Relaxed point defects in PbZrO3 (Pbam)

Each is one defect in a periodic cell, named by the atoms that it adds and removes. Nearby atoms may have rearranged, and its site needn't be the most stable one. Unless it was free, the lattice is the bulk crystal's, which may come from another functional.

One O vacancy (O47Pb16Zr16, charge +2), loosely relaxed in r2SCAN:
79
Lattice="-5.9167 0 8.221 5.9167 0 8.221 0 11.8255 0" pbc="T T T"
O 0.247 2.676 1.883
O -0.248 9.148 1.883
Zr 1.409 4.413 2.057
Zr -1.409 7.41 2.058
O 0.001 5.912 2.178
O -1.202 1.511 4.032
O 1.202 10.311 4.033
O 1.639 4.045 4.111
O -1.638 7.78 4.111
Pb -1.82 4.559 4.153
Pb 1.817 7.27 4.154
Pb 1.221 1.597 4.288
Pb -1.218 10.227 4.288
O -2.958 5.924 5.775
O 2.958 5.902 5.775
O -0.002 5.912 5.919
O 2.964 0.022 6.086
Zr -1.552 1.434 6.123
Zr 1.553 10.388 6.122
O -2.964 11.803 6.086
O 0 11.824 6.06
Zr 4.406 1.472 6.21
Zr 1.429 4.463 6.183
Zr -1.428 7.367 6.183
Zr -4.407 10.355 6.208
O 0.223 2.784 6.282
O -2.754 3.097 6.316
O 2.757 8.731 6.323
O -0.221 9.041 6.284
O 3.139 3.082 6.411
O -3.143 8.741 6.411
Pb 4.165 4.522 8.142
Pb -4.168 7.303 8.143
O -1.244 1.274 8.217
Pb -4.615 1.502 8.186
Pb 1.135 1.494 8.199
Pb -1.736 4.299 8.231
O -4.115 4.731 8.222
O 1.772 4.809 8.21
O -1.774 7.016 8.211
O 4.116 7.092 8.223
Pb 1.737 7.525 8.229
Pb -1.132 10.331 8.195
Pb 4.617 10.32 8.188
O 1.246 10.554 8.216
O 4.826 1.064 8.28
O -4.822 10.76 8.28
O 3.107 3.105 10.019
O -3.109 8.72 10.02
O 0.167 2.84 10.076
O -2.748 3.125 10.084
O 2.75 8.702 10.082
O -0.167 8.986 10.074
Zr 4.301 1.607 10.238
Zr -4.304 10.219 10.24
O -3.095 0.061 10.329
Zr -1.582 1.438 10.287
Zr 1.404 4.457 10.273
Zr -1.403 7.369 10.273
Zr 1.582 10.387 10.286
O 3.096 11.762 10.329
O -0.002 5.912 10.416
O 0.001 0 10.564
O -2.994 5.909 10.677
O 2.991 5.919 10.676
Pb 1.086 1.49 12.327
O -1.35 1.793 12.348
O 1.599 4.099 12.325
Pb -1.799 4.411 12.272
Pb 1.802 7.414 12.274
O -1.6 7.727 12.324
O 1.348 10.033 12.346
Pb -1.089 10.339 12.324
O -0.002 -0.001 14.021
Zr 1.416 4.426 14.364
O 0.001 5.914 14.371
Zr -1.417 7.398 14.364
O 0.189 2.809 14.602
O -0.189 9.015 14.603

One O vacancy (O47Pb16Zr16, charge +1, atomic moments summing to 0.4 μB), relaxed in r2SCAN:
79
Lattice="-5.9167 0 8.221 5.9167 0 8.221 0 11.8255 0" pbc="T T T"
O -0.196 9.067 1.843
O 0.202 2.749 1.853
Zr 1.412 4.431 2.06
Zr -1.411 7.392 2.061
O 0 5.91 2.213
Pb 1.156 1.463 4.123
O -1.314 1.73 4.075
O 1.639 4.035 4.109
O -1.636 7.787 4.109
O 1.319 10.089 4.074
Pb -1.153 10.39 4.099
Pb -1.804 4.515 4.171
Pb 1.804 7.312 4.16
O -2.964 5.927 5.781
O 2.956 5.904 5.778
O -0.007 11.819 5.856
O -0.006 5.907 5.95
O -2.978 0.01 6.053
O 2.966 0.001 6.056
Zr -1.545 1.46 6.156
Zr 4.384 1.468 6.19
Zr 1.419 4.436 6.167
Zr -1.418 7.395 6.164
Zr -4.384 10.357 6.188
Zr 1.543 10.365 6.153
O 0.188 2.809 6.373
O -2.756 3.112 6.362
O 3.148 3.093 6.432
O -3.142 8.737 6.434
O 2.766 8.723 6.372
O -0.173 9.003 6.393
O -1.203 1.177 8.222
Pb -4.66 1.504 8.209
Pb 1.177 1.528 8.207
Pb -1.739 4.351 8.23
Pb 4.163 4.466 8.161
O -4.132 4.75 8.224
O 1.773 4.804 8.214
O -1.774 7.018 8.214
O 4.131 7.069 8.225
Pb -4.161 7.359 8.157
Pb 1.74 7.479 8.229
Pb -1.173 10.295 8.203
Pb 4.661 10.313 8.208
O 1.203 10.658 8.222
O 4.787 1.088 8.26
O -4.786 10.738 8.257
O 0.171 2.834 10.046
O 3.103 3.091 9.99
O -3.103 8.732 9.992
O -0.17 8.988 10.04
O -2.761 3.108 10.063
O 2.765 8.723 10.062
Zr -1.552 1.452 10.284
Zr 4.306 1.575 10.257
Zr 1.408 4.456 10.281
Zr -1.407 7.369 10.278
Zr -4.305 10.25 10.255
Zr 1.55 10.374 10.283
O -3.044 0.041 10.378
O -0.003 5.909 10.421
O 3.036 11.79 10.382
O -0.003 -0.001 10.625
O -2.98 5.913 10.671
O 2.975 5.915 10.67
O -1.342 1.809 12.345
O 1.617 4.084 12.327
Pb -1.808 4.41 12.294
Pb 1.811 7.415 12.295
O -1.619 7.741 12.326
O 1.337 10.017 12.343
Pb 1.124 1.478 12.357
Pb -1.126 10.348 12.356
O -0.004 11.822 14.019
O -0.004 5.909 14.312
Zr 1.414 4.432 14.374
Zr -1.417 7.391 14.374
O 0.189 2.807 14.609
O -0.185 9.013 14.612

One Zr vacancy (O48Pb16Zr15, charge -4), loosely relaxed in r2SCAN:
79
Lattice="-5.9167 0 8.221 5.9167 0 8.221 0 11.8255 0" pbc="T T T"
O -0.27 3.056 1.786
O -0.34 9.161 1.908
O 0.114 6.277 2.286
O 0.124 0.14 2.402
Pb -0.746 4.465 3.566
Pb 1.214 1.379 4.133
O -1.294 1.814 4.116
Pb 1.797 7.488 4.059
O -1.711 7.74 4.11
O 1.307 10.004 4.095
O 1.529 3.998 4.213
Pb -1.18 10.274 4.182
O 0.1 0.081 5.794
O 2.991 5.878 5.872
O -2.933 5.902 5.968
O 0.102 6.012 5.999
O -2.888 11.764 5.973
O 3.028 11.753 5.974
Zr -1.53 1.5 6.177
Zr 4.416 1.502 6.217
Zr 1.447 4.452 6.227
Zr -1.458 7.316 6.183
O -3.157 8.745 6.21
O -0.245 9.085 6.216
Zr -4.361 10.376 6.216
Zr 1.547 10.363 6.164
O 2.753 8.712 6.279
O 0.076 2.917 6.545
O -2.88 2.963 6.465
O 3.007 2.956 6.531
Pb 1.691 7.371 8.14
Pb -1.265 10.156 8.148
O -1.229 1.018 8.209
O 4.613 1.054 8.232
O -4.256 4.52 8.152
O 1.745 4.856 8.237
O 4.18 7.209 8.206
O -1.464 7.436 8.211
Pb 4.701 10.333 8.189
O 1.171 10.506 8.205
O -4.751 10.581 8.219
Pb 1.246 1.623 8.281
Pb -1.859 4.328 8.344
Pb 4.177 4.347 8.35
Pb -4.617 2.203 8.556
Pb -4.376 6.753 8.78
O 2.885 2.854 9.895
O 0.06 2.979 9.87
O -2.728 2.931 10.014
O 2.594 8.607 10.092
O -3.232 8.675 10.212
O -0.327 9.226 10.168
Zr -4.394 10.344 10.242
Zr -1.464 1.341 10.263
Zr 4.341 1.404 10.288
Zr 1.456 4.46 10.323
O -2.801 5.95 10.303
Zr -1.335 7.422 10.272
Zr 4.367 7.449 10.288
Zr 1.502 10.345 10.286
O 3.211 5.679 10.424
O 0.196 6.097 10.367
O 3.092 11.61 10.417
O -2.865 11.704 10.434
O 0.238 0.187 10.596
Pb -2.208 4.301 11.893
O -1.319 1.79 12.322
O 1.452 4.04 12.293
O -1.586 7.7 12.327
O 1.316 9.993 12.336
Pb 1.154 1.492 12.46
Pb -1.184 10.25 12.486
Pb 1.755 7.531 12.587
O 0.034 0.015 14.021
Zr 1.47 4.459 14.285
O 0.116 6.006 14.283
Zr -1.422 7.301 14.376
O -0.253 9.059 14.462
O 0.098 2.871 14.611

One Zr vacancy (O48Pb16Zr15, charge -3, atomic moments summing to 0.8 μB), loosely relaxed in r2SCAN:
79
Lattice="-5.9167 0 8.221 5.9167 0 8.221 0 11.8255 0" pbc="T T T"
O -0.23 3.05 1.798
O -0.333 9.161 1.899
O 0.101 6.28 2.276
O 0.136 0.153 2.406
Pb -0.739 4.5 3.568
Pb 1.209 1.375 4.134
O -1.314 1.827 4.121
Pb 1.788 7.511 4.075
O -1.712 7.751 4.101
O 1.314 9.997 4.095
O 1.509 3.998 4.211
Pb -1.177 10.28 4.194
O 0.104 0.078 5.792
O 3.005 5.846 5.861
O -2.907 5.87 5.955
O 0.085 5.997 5.969
O -2.875 11.741 5.965
O 3.032 11.758 5.985
Zr -1.531 1.479 6.183
Zr 4.418 1.482 6.219
Zr 1.433 4.449 6.22
Zr -1.459 7.325 6.18
O -3.16 8.734 6.21
O -0.24 9.083 6.218
Zr -4.361 10.37 6.221
Zr 1.55 10.365 6.168
O 2.745 8.701 6.274
O 3.023 2.962 6.507
O -2.913 2.92 6.553
O 0.064 2.913 6.551
O -1.204 0.984 8.212
O 4.634 1.064 8.242
O -4.27 4.564 8.15
O 1.741 4.843 8.233
O 4.16 7.18 8.199
O -1.457 7.407 8.207
Pb 1.683 7.375 8.15
Pb -1.272 10.166 8.157
Pb 4.712 10.346 8.19
O 1.176 10.519 8.205
O -4.742 10.605 8.22
Pb 1.23 1.628 8.278
Pb -1.812 4.354 8.346
Pb 4.122 4.389 8.316
Pb -4.645 2.398 8.568
Pb -4.376 6.798 8.785
O -2.797 2.87 9.938
O 2.903 2.853 9.909
O 0.03 2.986 9.851
O 2.585 8.601 10.083
O -3.225 8.679 10.212
O -0.321 9.221 10.158
Zr -4.389 10.358 10.243
Zr -1.451 1.324 10.266
Zr 4.329 1.385 10.297
Zr 1.46 4.458 10.33
O -2.783 5.934 10.272
Zr -1.331 7.417 10.272
Zr 4.369 7.456 10.278
Zr 1.5 10.34 10.282
O 3.197 5.683 10.444
O 0.198 6.087 10.368
O 3.098 11.6 10.423
O -2.844 11.692 10.445
O 0.253 0.188 10.594
Pb -2.231 4.324 11.911
O -1.297 1.804 12.328
O 1.429 4.005 12.299
O -1.596 7.694 12.325
O 1.316 9.986 12.332
Pb 1.177 1.462 12.468
Pb -1.191 10.239 12.483
Pb 1.763 7.55 12.552
O 0.034 0.006 14.007
Zr 1.496 4.491 14.259
O 0.097 5.976 14.275
Zr -1.422 7.299 14.372
O -0.253 9.051 14.468
O 0.139 2.85 14.708

One Pb vacancy (O48Pb15Zr16, charge -2), loosely relaxed in r2SCAN:
79
Lattice="-5.9167 0 8.221 5.9167 0 8.221 0 11.8255 0" pbc="T T T"
O 0.105 2.88 1.696
O -0.126 8.931 1.793
Zr -1.462 1.474 2.091
Zr 1.419 4.389 2.079
Zr -1.4 7.378 2.053
O 0.013 5.898 2.194
O -0.118 11.694 2.265
O -1.554 1.763 4.108
O 1.649 4.147 4.108
Pb -1.834 4.432 4.104
Pb 1.82 7.338 4.103
O -1.615 7.766 4.109
O 1.277 9.996 4.107
Pb -1.113 10.448 4.103
O -2.936 5.891 5.765
O 2.974 5.911 5.797
O 0.015 5.902 6.022
O -0.121 11.69 5.954
O -2.978 0.032 6.106
Zr -1.463 1.474 6.125
Zr 4.353 1.458 6.134
Zr 1.416 4.39 6.137
Zr 1.55 10.396 6.129
O 3.033 11.752 6.051
Zr -1.4 7.378 6.163
Zr -4.37 10.374 6.174
O -2.793 3.077 6.446
O 3.128 3.082 6.428
O -3.131 8.735 6.378
O 2.754 8.718 6.377
O -0.122 8.928 6.431
O 0.104 2.881 6.512
Pb -1.196 10.383 8.126
O 4.734 1.136 8.179
Pb -4.703 1.546 8.161
Pb -1.74 4.341 8.204
Pb 4.171 4.344 8.23
O -4.147 4.798 8.22
O 1.77 4.795 8.216
O -1.778 7.069 8.217
O 4.141 7.069 8.219
Pb 1.748 7.463 8.177
O -4.72 10.651 8.221
O 1.198 10.656 8.213
O -1.179 1.136 8.26
Pb 1.206 1.551 8.269
Pb -4.166 7.464 8.264
Pb 4.727 10.38 8.308
O 0.178 2.845 10.032
O -2.789 3.081 10.005
O 3.129 3.081 9.998
O -3.165 8.717 10.067
O 2.789 8.738 10.055
O -0.184 9.026 10.074
O 2.94 0.03 10.331
Zr -1.564 1.456 10.303
Zr 1.426 4.464 10.261
Zr -1.415 7.405 10.264
Zr -4.367 10.398 10.303
Zr 1.545 10.373 10.264
O 0.019 5.94 10.429
O -2.881 11.75 10.387
O 0.033 0.031 10.649
O -2.943 5.911 10.638
O 2.98 5.893 10.674
Pb 1.194 1.463 12.333
O -1.299 1.855 12.329
O 1.643 4.061 12.328
Pb -1.831 4.477 12.331
Pb 1.844 7.404 12.328
O -1.623 7.746 12.329
O 1.366 10.014 12.329
Pb -1.116 10.359 12.329
O 0.028 0.029 14.009
O 0.021 5.94 14.229
Zr 1.427 4.461 14.394
Zr -1.416 7.402 14.393
O 0.177 2.845 14.631
O -0.186 9.027 14.578

One interstitial O atom (O49Pb16Zr16, charge -2), loosely relaxed in r2SCAN:
81
Lattice="-5.9167 0 8.221 5.9167 0 8.221 0 11.8255 0" pbc="T T T"
O 0.186 2.832 1.846
O -0.195 9.001 1.81
Zr 1.461 4.448 2.093
O 0.018 5.946 2.112
Zr -1.419 7.369 2.078
O 0.019 0.011 2.422
Pb 1.806 7.37 4.046
O -1.655 7.745 4.113
O 1.379 9.999 4.103
Pb -1.147 10.433 4.138
Pb 1.137 1.511 4.155
O -1.194 1.84 4.182
O 1.275 4.182 4.159
Pb -1.574 4.265 4.16
O 0.004 11.801 5.749
O -3.103 6.044 5.844
O 2.818 6.046 5.891
O 2.913 0.083 5.995
O -2.695 3.27 5.953
O -2.935 0.038 6.105
O -0.129 5.828 6.124
Zr 4.399 1.479 6.153
O 3.212 3.195 6.211
Zr 1.438 4.497 6.18
Zr -1.441 7.385 6.158
Zr -4.362 10.383 6.161
Zr 1.561 10.378 6.152
O -0.119 8.962 6.334
Zr -1.505 1.488 6.397
O -3.099 8.803 6.404
O 2.883 8.825 6.458
O 0.22 2.804 6.558
Pb 4.29 4.497 8.084
O -0.645 0.646 8.225
O 4.509 1.279 8.239
Pb -4.71 1.515 8.232
Pb 1.411 1.567 8.23
O -2.43 2.167 8.213
Pb -1.751 4.366 8.232
O -4.133 4.625 8.231
O 1.874 4.706 8.234
O 4.103 7.032 8.244
O -1.766 7.202 8.228
Pb -4.171 7.5 8.193
Pb 1.775 7.512 8.188
Pb -1.181 10.203 8.208
Pb 4.739 10.26 8.199
O 1.302 10.501 8.234
O -4.704 10.601 8.233
O 0.168 2.844 9.878
Zr -1.5 1.495 10.04
O -3.168 8.736 10.091
O 2.765 8.72 10.08
O -0.213 9.057 10.169
Zr 4.391 1.503 10.307
Zr 1.467 4.48 10.273
O -0.021 5.926 10.317
Zr -1.428 7.375 10.278
Zr -4.36 10.38 10.284
Zr 1.571 10.386 10.291
O 3.091 3.077 10.357
O -2.869 11.799 10.353
O -2.703 3.239 10.477
O 3.018 11.802 10.498
O -3.013 5.991 10.633
O 0.054 0.029 10.71
O 2.905 5.948 10.67
Pb -1.144 10.431 12.201
Pb 1.151 1.556 12.323
O -1.206 1.845 12.297
O 1.164 4.174 12.311
Pb -1.592 4.259 12.278
Pb 1.818 7.394 12.276
O -1.638 7.728 12.348
O 1.353 10.014 12.358
O -0.038 11.797 14.098
Zr 1.459 4.46 14.351
Zr -1.433 7.392 14.363
O -0.148 5.801 14.469
O 0.233 2.784 14.644
O -0.107 8.922 14.7

One interstitial O atom (O49Pb16Zr16, charge -1, atomic moments summing to 0.9 μB), loosely relaxed in r2SCAN:
81
Lattice="-5.9167 0 8.221 5.9167 0 8.221 0 11.8255 0" pbc="T T T"
O 0.186 2.828 1.841
O -0.18 9.001 1.789
Zr 1.464 4.448 2.092
O 0.002 5.927 2.092
Zr -1.416 7.375 2.069
O 0.017 0.016 2.435
Pb 1.173 1.503 4.116
O 1.266 4.168 4.15
Pb 1.802 7.374 4.058
O -1.655 7.742 4.11
O 1.371 9.994 4.106
Pb -1.156 10.411 4.122
O -1.191 1.869 4.161
Pb -1.564 4.31 4.165
O -0.004 11.814 5.728
O -3.105 6.044 5.844
O 2.815 6.049 5.884
O -2.928 0.031 6.017
O 2.914 0.079 5.988
O -2.676 3.26 5.986
Zr 4.389 1.482 6.145
O -0.143 5.816 6.116
O 3.201 3.188 6.225
Zr 1.442 4.496 6.169
Zr -1.445 7.384 6.159
Zr -4.366 10.382 6.162
Zr 1.552 10.381 6.157
Zr -1.494 1.476 6.278
O -3.091 8.811 6.446
O -0.13 8.965 6.367
O 2.872 8.832 6.473
O 0.214 2.811 6.557
Pb 4.279 4.508 8.106
O -0.69 0.737 8.228
O 4.57 1.251 8.236
Pb -4.772 1.538 8.233
Pb 1.414 1.633 8.229
O -2.357 1.963 8.224
Pb -1.695 4.353 8.221
O -4.089 4.569 8.231
O 1.856 4.701 8.233
O 4.094 7.021 8.241
O -1.766 7.143 8.229
Pb -4.172 7.468 8.194
Pb 1.769 7.491 8.193
Pb -1.209 10.182 8.213
Pb 4.727 10.269 8.208
O 1.246 10.595 8.233
O -4.712 10.7 8.233
O 0.167 2.849 9.883
O -3.158 8.745 10.052
O 2.772 8.741 10.054
O -0.212 9.047 10.138
Zr -1.489 1.485 10.171
Zr 4.385 1.503 10.313
O 3.102 3.087 10.315
Zr 1.469 4.478 10.283
O -0.044 5.902 10.334
Zr -1.432 7.372 10.279
Zr -4.362 10.381 10.283
Zr 1.562 10.389 10.288
O -2.864 11.793 10.437
O -2.69 3.23 10.465
O 3.007 11.813 10.497
O -3.025 5.992 10.639
O 0.043 0.034 10.735
O 2.895 5.965 10.657
Pb -1.152 10.402 12.227
O -1.205 1.872 12.311
O 1.193 4.166 12.319
Pb -1.577 4.305 12.279
Pb 1.813 7.39 12.272
Pb 1.182 1.533 12.366
O -1.642 7.729 12.351
O 1.355 10.002 12.355
O -0.032 11.811 14.07
Zr 1.46 4.461 14.356
Zr -1.432 7.397 14.373
O -0.139 5.807 14.466
O 0.223 2.789 14.638
O -0.105 8.931 14.717

One interstitial Zr atom (O48Pb16Zr17, charge +4), loosely relaxed in r2SCAN:
81
Lattice="-5.9167 0 8.221 5.9167 0 8.221 0 11.8255 0" pbc="T T T"
O -0.165 9.031 1.692
Zr -1.434 7.455 2.027
O -0.059 3.033 2.096
Zr 1.388 4.621 2.104
Zr 1.469 10.278 2.085
O 0.017 0.063 2.295
O 0.119 6.088 2.273
Pb 1.657 1.605 3.642
Pb -1.665 4.541 4.007
O 1.794 4.069 4.066
O -1.67 7.616 4.093
O 1.349 9.966 4.095
O -1.777 1.799 4.174
Pb 1.722 7.532 4.256
Pb -1.158 10.307 4.281
O 0.088 11.816 5.726
O 0.208 6.087 5.931
Zr 4.337 1.437 6.039
O 3.181 5.706 5.96
Zr -1.186 1.498 6.091
Zr 1.453 4.47 6.132
O -2.729 5.614 6.119
Zr -1.421 7.3 6.13
O 3.027 11.715 6.147
O -0.246 9.031 6.191
Zr 1.548 10.371 6.18
O 2.685 8.611 6.268
O -2.844 11.684 6.279
O -0.065 3.106 6.403
O -3.194 8.65 6.374
O 2.861 2.876 6.49
O -3.047 2.443 6.726
Zr -3.156 0.616 8.222
O -1.181 1.023 8.22
O 4.392 1.31 8.218
Pb 1.789 1.634 8.228
Pb -5.34 2.296 8.217
Pb -1.825 4.177 8.203
O -4.484 4.498 8.217
Pb 4.023 4.62 8.211
O 1.693 4.82 8.219
O 4.113 7.077 8.217
O -1.55 7.344 8.219
Pb 1.649 7.432 8.216
Pb -4.158 7.495 8.221
Pb -1.177 9.909 8.22
O 1.207 10.372 8.218
Pb 4.68 10.564 8.229
O -4.522 10.83 8.219
O -3.051 2.434 9.716
O 2.87 2.883 9.952
O -0.051 3.097 10.037
O -3.193 8.65 10.065
O 2.694 8.621 10.167
O -0.236 9.026 10.248
O -2.845 11.68 10.163
Zr -1.186 1.503 10.349
Zr 1.454 4.474 10.304
O -2.735 5.621 10.326
Zr -1.42 7.304 10.307
Zr 1.547 10.372 10.258
O 3.019 11.725 10.274
Zr 4.341 1.438 10.401
O 3.173 5.719 10.483
O 0.202 6.082 10.518
O 0.084 11.815 10.717
Pb 1.722 7.539 12.175
Pb -1.155 10.319 12.166
O -1.778 1.802 12.265
O -1.676 7.605 12.346
O 1.358 9.974 12.344
O 1.795 4.07 12.372
Pb -1.66 4.553 12.416
Pb 1.651 1.6 12.795
O 0.018 0.066 14.128
O 0.123 6.094 14.163
O -0.06 3.034 14.342
Zr 1.386 4.622 14.329
Zr -1.435 7.457 14.408
Zr 1.468 10.279 14.356
O -0.171 9.036 14.738

One interstitial Zr atom (O48Pb16Zr17, charge +5, atomic moments summing to 0.8 μB), loosely relaxed in r2SCAN:
81
Lattice="-5.9167 0 8.221 5.9167 0 8.221 0 11.8255 0" pbc="T T T"
O -0.163 9.035 1.718
Zr -1.439 7.461 2.023
O -0.036 3.035 2.058
Zr 1.393 4.654 2.142
Zr 1.479 10.267 2.098
Zr -1.563 1.435 2.178
O 0.037 0.074 2.311
O 0.114 6.098 2.313
Pb 1.631 1.576 3.648
Pb -1.676 4.553 4
O 1.772 4.065 4.072
O -1.682 7.618 4.093
O 1.37 9.985 4.107
O -1.777 1.804 4.175
Pb 1.715 7.541 4.288
Pb -1.15 10.285 4.282
O 0.106 0.018 5.719
O 0.199 6.074 5.921
O 3.156 5.713 5.965
Zr -1.199 1.466 6.09
Zr 1.437 4.454 6.135
O -2.72 5.604 6.112
Zr -1.421 7.305 6.124
O -0.239 9.035 6.174
Zr 1.559 10.379 6.194
O 2.693 8.628 6.28
O -2.825 11.664 6.269
O 3.041 11.735 6.254
O -0.106 3.097 6.422
O -3.192 8.641 6.387
O 2.867 2.866 6.512
O -3.139 2.391 6.78
Zr -3.156 0.601 8.222
O -1.178 0.992 8.22
O 4.585 1.356 8.218
Pb 1.744 1.623 8.224
Pb -5.286 2.433 8.221
Pb -1.789 4.215 8.206
O -4.508 4.53 8.219
Pb 3.995 4.609 8.215
O 1.668 4.804 8.218
O 4.119 7.078 8.218
O -1.545 7.333 8.218
Pb 1.649 7.428 8.217
Pb -4.161 7.509 8.219
Pb -1.191 9.88 8.218
O 1.175 10.366 8.218
Pb 4.715 10.558 8.221
O -4.512 10.83 8.218
O -3.143 2.384 9.664
O 2.873 2.869 9.927
O -0.096 3.091 10.016
O -3.193 8.641 10.052
O 2.696 8.632 10.156
Zr 1.557 10.379 10.243
O -2.824 11.66 10.172
O 3.038 11.739 10.174
Zr -1.198 1.471 10.348
Zr 1.438 4.457 10.299
O -2.724 5.611 10.334
Zr -1.421 7.307 10.312
O -0.234 9.033 10.266
O 3.154 5.717 10.474
O 0.196 6.071 10.522
O 0.102 0.017 10.72
Pb 1.713 7.547 12.144
Pb -1.148 10.296 12.161
O -1.776 1.806 12.263
O -1.683 7.609 12.345
O 1.377 9.99 12.33
O 1.775 4.066 12.365
Pb -1.673 4.565 12.428
Pb 1.627 1.575 12.792
O 0.032 0.069 14.12
O 0.113 6.094 14.125
Zr -1.565 1.437 14.262
Zr 1.393 4.651 14.294
Zr 1.479 10.268 14.341
O -0.029 3.028 14.378
Zr -1.439 7.462 14.414
O -0.16 9.033 14.719

One interstitial Zr atom (O48Pb16Zr17, charge +3, atomic moments summing to 0.7 μB), loosely relaxed in r2SCAN:
81
Lattice="-5.9167 0 8.221 5.9167 0 8.221 0 11.8255 0" pbc="T T T"
O -0.151 9.019 1.702
Zr -1.39 7.414 2.039
Zr 1.473 4.557 2.128
Zr 1.48 10.262 2.081
Zr -1.565 1.4 2.196
O 0.158 6.036 2.244
O -0.025 0.02 2.347
O -0.031 2.997 2.308
Pb 1.585 1.602 3.72
Pb -1.598 4.481 3.977
O 1.873 4.081 4.101
O -1.608 7.651 4.092
O 1.305 9.949 4.091
O -1.848 1.767 4.179
Pb -1.156 10.291 4.247
Pb 1.76 7.495 4.271
O 0.02 11.8 5.771
O 0.249 6.103 5.911
O 3.191 5.729 5.977
Zr -1.246 1.496 6.102
Zr 1.459 4.459 6.145
O -2.697 5.641 6.057
Zr -1.394 7.298 6.132
O 2.957 11.75 6.053
O -0.058 3.085 6.231
O 2.713 8.625 6.246
O -0.228 9.026 6.232
Zr 1.53 10.357 6.17
O -2.926 11.748 6.31
O -3.162 8.673 6.369
O 2.921 2.902 6.539
O -3.119 2.572 6.676
Zr -3.317 0.702 8.223
O -1.299 1.168 8.218
O 4.317 1.151 8.217
Pb 1.855 1.583 8.223
Pb -5.498 2.464 8.216
Pb -1.849 4.194 8.214
Pb 4.026 4.617 8.211
O -4.293 4.666 8.22
O 1.621 4.784 8.218
O 4.148 7.164 8.219
O -1.566 7.31 8.219
Pb -4.142 7.434 8.22
Pb 1.703 7.455 8.22
Pb -1.19 9.957 8.224
O 1.253 10.393 8.218
Pb 4.676 10.465 8.221
O -4.597 10.842 8.219
O -3.119 2.557 9.756
O 2.927 2.905 9.9
O -3.159 8.672 10.069
O -2.923 11.741 10.131
O -0.051 3.081 10.207
O 2.718 8.63 10.19
O -0.222 9.02 10.205
Zr -1.244 1.497 10.337
Zr 1.462 4.46 10.291
Zr -1.394 7.294 10.306
Zr 1.531 10.358 10.267
O -2.698 5.639 10.382
O 2.956 11.754 10.374
O 3.186 5.735 10.465
O 0.247 6.099 10.53
O 0.017 11.795 10.664
Pb 1.76 7.502 12.166
Pb -1.155 10.293 12.194
O -1.848 1.771 12.257
O 1.874 4.082 12.337
O -1.609 7.647 12.346
O 1.31 9.955 12.347
Pb -1.594 4.481 12.458
Pb 1.586 1.606 12.72
O -0.027 0.021 14.088
O -0.038 3.002 14.127
Zr -1.568 1.398 14.241
O 0.159 6.037 14.196
Zr 1.475 4.558 14.309
Zr -1.389 7.415 14.398
Zr 1.48 10.266 14.358
O -0.154 9.024 14.73

One interstitial Pb atom (O48Pb17Zr16, charge +4), loosely relaxed in r2SCAN:
81
Lattice="-5.9167 0 8.221 5.9167 0 8.221 0 11.8255 0" pbc="T T T"
O 0.073 2.936 1.857
O -0.317 9.119 1.928
Zr -1.414 1.475 2.015
Zr -1.422 7.376 2.018
Zr 1.409 4.498 2.06
O 0.145 6.079 2.174
O 0.164 0.151 2.264
Pb 1.239 1.491 4.092
O -1.421 1.708 4.097
O 1.68 4.104 4.098
Pb -1.8 4.438 4.087
Pb 1.741 7.443 4.09
O -1.637 7.75 4.099
O 1.252 10.002 4.098
Pb -1.214 10.143 4.093
O -2.803 5.787 5.839
O 0.173 0.16 5.933
O 3.15 5.717 5.899
O 0.162 6.093 6.025
O -3.016 -0.001 6.115
Zr 1.407 4.495 6.13
Zr -1.416 1.47 6.172
Zr 4.28 1.457 6.151
Zr -1.42 7.375 6.175
Zr -4.431 10.218 6.194
Zr 1.493 10.27 6.15
O 2.952 11.745 6.168
O -3.22 8.63 6.294
O 2.658 8.608 6.287
O -0.325 9.127 6.27
O -2.978 2.917 6.378
O 0.053 2.953 6.351
O 2.939 2.944 6.501
Pb 1.284 1.378 7.793
Pb 4.098 4.477 8.087
O -1.218 1.133 8.207
O 4.702 1.132 8.208
O -4.157 4.852 8.2
O 1.758 4.853 8.215
O -1.796 7.102 8.211
O 4.118 7.103 8.204
Pb -4.241 7.387 8.242
Pb 1.671 7.39 8.169
Pb -1.275 10.386 8.235
Pb 4.64 10.391 8.181
O -4.771 10.535 8.221
O 1.145 10.53 8.196
Pb -1.816 4.451 8.298
Pb -4.616 1.367 8.628
O -2.96 2.959 9.916
O 2.942 2.919 10.047
O 0.06 2.958 10.103
O -3.248 8.619 10.126
O 2.702 8.639 10.123
O -0.307 9.113 10.125
Zr 1.485 10.22 10.224
O -2.98 11.763 10.248
O 2.902 0 10.302
Zr -1.63 1.457 10.267
Zr 1.418 4.624 10.269
Zr -1.471 7.4 10.274
Zr -4.425 10.269 10.266
O 0.104 6.096 10.394
O 0.011 0.041 10.506
O -2.79 5.741 10.535
O 3.101 5.8 10.582
Pb 1.479 1.567 10.995
O -1.627 1.724 12.319
O 1.675 4.154 12.319
Pb -1.764 4.414 12.312
Pb 1.791 7.475 12.314
O -1.678 7.723 12.319
O 1.286 10.007 12.32
Pb -1.147 10.312 12.318
Pb 1.472 1.568 13.653
O 0.01 0.04 14.132
O 0.116 6.109 14.253
Zr 1.419 4.625 14.363
Zr -1.471 7.404 14.358
O 0.052 2.967 14.532
O -0.311 9.117 14.513
